Relaxed point defects in HgBeS2 (I-42d)

Each is one defect in a periodic cell, named by the atoms that it adds and removes. Nearby atoms may have rearranged, and its site needn't be the most stable one. Unless it was free, the lattice is the bulk crystal's, which may come from another functional.

Be in place of one S atom (Be13Hg12S23, charge -4), relaxed in r2SCAN:
48
Lattice="2.7405 -8.2216 -5.1142 2.7405 8.2216 -5.1142 8.2216 -2.7405 5.1142" pbc="T T T"
Hg 5.275 2.361 -8.086
Hg 5.514 -2.398 -7.83
Be 8.271 0.013 -7.504
S 4.119 -4.358 -6.646
S 6.938 -1.042 -6.275
S 4.019 0.812 -6.129
Be 5.317 -5.554 -5.48
Hg 2.875 2.836 -5.256
Be 5.531 -0.084 -5.052
Be 5.492 5.509 -5.026
Hg 7.974 -2.945 -4.721
S 11.929 -4.013 -3.926
S 4.536 -1.534 -3.803
S 6.517 1.321 -3.837
S 4.49 4.154 -3.764
S 10.169 -1.298 -3.746
S 5.673 -4.847 -3.603
Be 4.618 -6.505 -3.31
Hg 8.259 -5.094 -3.038
Hg 2.709 -0.033 -2.832
Hg 8.268 -0.112 -2.688
Be 5.579 2.748 -2.585
Be 5.298 -2.958 -2.472
Be 10.973 -2.789 -2.475
Hg 8.293 5.591 -2.287
S 4.162 1.735 -1.415
S 6.962 3.699 -1.376
S 6.978 -7.207 -1.271
S 6.813 -1.846 -1.349
S 9.599 1.742 -1.29
S 9.681 -9.132 -1.22
S 9.585 -3.769 -1.196
S 1.376 -1.736 -1.236
S 4.001 -3.761 -1.117
Hg 5.538 -5.51 -0.186
Hg 1.33 0.562 -0.058
Be 8.299 -8.123 0.029
Hg 10.948 -5.594 -0.012
Be 8.192 -2.757 0.003
Hg 5.405 -0.087 -0.016
Be 8.241 2.754 -0.021
S 7.194 1.333 1.149
S 9.179 -1.304 1.202
S 9.133 -6.676 1.307
S 7.165 -4.028 1.316
S 3.749 -1.365 1.392
Be 8.15 0.041 2.501
Be 8.165 -5.366 2.579

Be in place of one S atom (Be13Hg12S23, charge +1, atomic moments summing to 0.6 μB), loosely relaxed in r2SCAN:
48
Lattice="2.7405 -8.2216 -5.1142 2.7405 8.2216 -5.1142 8.2216 -2.7405 5.1142" pbc="T T T"
Hg 5.345 -2.685 -8.063
Be 8.195 -0.337 -7.592
S 4.04 -4.428 -6.556
S 6.731 -1.146 -6.413
S 4.061 0.917 -6.423
Be 5.578 -5.255 -5.576
Hg 8.441 -2.624 -5.394
Be 5.408 -0.042 -5.132
Be 5.383 5.486 -5.128
Hg 8.074 2.852 -4.949
Be 11.329 -0.235 -4.768
Hg 3.931 -7.507 -4.677
S 11.895 -4.017 -3.995
S 6.191 -4.341 -3.851
S 4.411 -1.39 -3.86
S 6.44 1.313 -3.867
S 4.434 4.067 -3.873
S 9.922 -1.352 -3.79
Be 5.224 -6.029 -3.089
Hg 8.375 -5.415 -2.71
Hg 2.875 -5.643 -2.585
Be 10.928 -2.835 -2.594
Be 5.342 -2.747 -2.571
Hg 2.561 -0.147 -2.616
Be 5.433 2.689 -2.633
Hg 8.156 0.016 -2.451
Be 10.917 2.764 -2.46
Hg 8.422 5.448 -2.333
S 6.4 -6.961 -1.705
S 4.066 1.668 -1.408
S 9.535 -3.776 -1.288
S 4.028 -3.667 -1.253
S 6.785 -1.801 -1.347
S 9.556 1.715 -1.255
S 6.81 3.667 -1.317
S 9.706 -9.262 -1.142
S 1.221 -1.639 -1.102
Hg 10.927 -5.542 0.009
Be 8.14 -2.775 -0.042
Hg 5.358 -0.095 -0.004
Hg 10.944 -0.094 -0.027
Be 8.198 2.727 0.018
S 9.135 -1.405 1.227
S 7.157 1.274 1.191
S 7.2 -4.155 1.269
S 3.747 -1.506 1.34
S 9.222 -6.834 1.369
Be 8.145 -0.049 2.532

Be in place of one S atom (Be13Hg12S23, charge +3, atomic moments summing to 0.6 μB), relaxed in r2SCAN:
48
Lattice="2.7405 -8.2216 -5.1142 2.7405 8.2216 -5.1142 8.2216 -2.7405 5.1142" pbc="T T T"
Hg 5.44 -2.846 -7.84
Be 8.252 -0.314 -7.518
S 4.134 0.937 -6.472
S 4.013 -4.477 -6.422
S 6.783 -1.132 -6.403
Be 5.64 -5.135 -5.478
Hg 8.432 -2.668 -5.293
Be 5.456 -0.037 -5.152
Hg 2.723 -2.718 -5.061
Be 5.423 5.406 -5.122
Be 11.262 -0.199 -4.809
Hg 8.203 2.692 -4.639
S 4.434 -1.328 -3.859
S 4.478 4.032 -3.889
S 6.367 -4.155 -3.845
S 11.894 -4.172 -3.833
S 9.953 -1.364 -3.786
S 6.426 1.287 -3.813
Hg 2.898 -5.848 -2.875
Hg 8.441 -5.505 -2.568
Be 10.938 -2.789 -2.557
Be 5.426 -2.649 -2.611
Hg 2.679 0.04 -2.649
Be 5.431 2.683 -2.578
Hg 8.145 5.46 -2.623
Be 5.274 -5.258 -2.452
Be 10.969 2.701 -2.527
Hg 8.199 -0.015 -2.414
S 6.366 -6.84 -1.701
S 9.531 -9.207 -1.297
S 4.181 -3.813 -1.35
S 9.561 -3.737 -1.276
S 6.799 -1.757 -1.301
S 1.396 -1.739 -1.287
S 4.056 1.727 -1.301
S 9.603 1.723 -1.274
S 6.83 3.67 -1.303
Hg 10.706 5.277 -0.275
Hg 10.996 -0.086 -0.104
Be 8.172 -2.739 -0.045
Hg 5.434 -0.013 -0.032
Be 8.208 2.679 -0.018
S 3.665 -1.377 1.218
S 9.186 -1.375 1.213
S 7.209 1.285 1.214
S 9.252 -6.854 1.308
S 7.245 -4.101 1.309
Be 8.217 -0.041 2.504

Be in place of one S atom (Be13Hg12S23, charge -3, atomic moments summing to 0.6 μB), loosely relaxed in r2SCAN:
48
Lattice="2.7405 -8.2216 -5.1142 2.7405 8.2216 -5.1142 8.2216 -2.7405 5.1142" pbc="T T T"
Hg 5.486 -2.458 -7.886
Hg 5.381 2.284 -7.825
Be 8.37 -0.058 -7.405
S 4.102 -4.372 -6.635
S 6.905 -1.034 -6.306
S 3.966 0.799 -6.104
Be 5.344 -5.546 -5.491
Hg 3.838 -7.559 -5.186
Hg 2.817 2.827 -5.206
Be 5.509 -0.083 -5.041
Be 5.466 5.539 -5.037
Hg 8.017 -2.882 -4.813
S 11.931 -3.995 -3.945
S 4.537 -1.544 -3.814
S 6.51 1.319 -3.848
S 4.486 4.155 -3.785
S 10.144 -1.305 -3.748
S 5.721 -4.817 -3.621
Be 4.684 -6.473 -3.368
Hg 8.354 -4.978 -3.162
Hg 2.699 -0.087 -2.808
Hg 8.263 -0.096 -2.666
Be 5.562 2.742 -2.603
Be 5.3 -2.933 -2.455
Be 10.96 -2.798 -2.485
Hg 8.312 5.568 -2.356
S 4.133 1.719 -1.438
S 6.961 3.707 -1.415
S 6.815 -1.844 -1.343
S 9.599 1.74 -1.297
S 9.672 -9.153 -1.228
S 7.007 -7.167 -1.248
S 9.569 -3.797 -1.214
S 1.344 -1.695 -1.218
S 4.005 -3.73 -1.105
Hg 5.526 -5.494 -0.147
Hg 5.412 -0.069 -0.05
Hg 10.924 -5.607 0.009
Be 8.191 -2.774 -0.002
Be 8.241 2.769 -0.047
Be 8.31 -8.141 0.069
S 7.177 1.351 1.143
S 9.169 -1.328 1.217
S 7.198 -4.075 1.306
S 9.226 -6.781 1.387
S 3.732 -1.32 1.375
Be 8.137 0.044 2.492
Be 8.207 -5.408 2.582
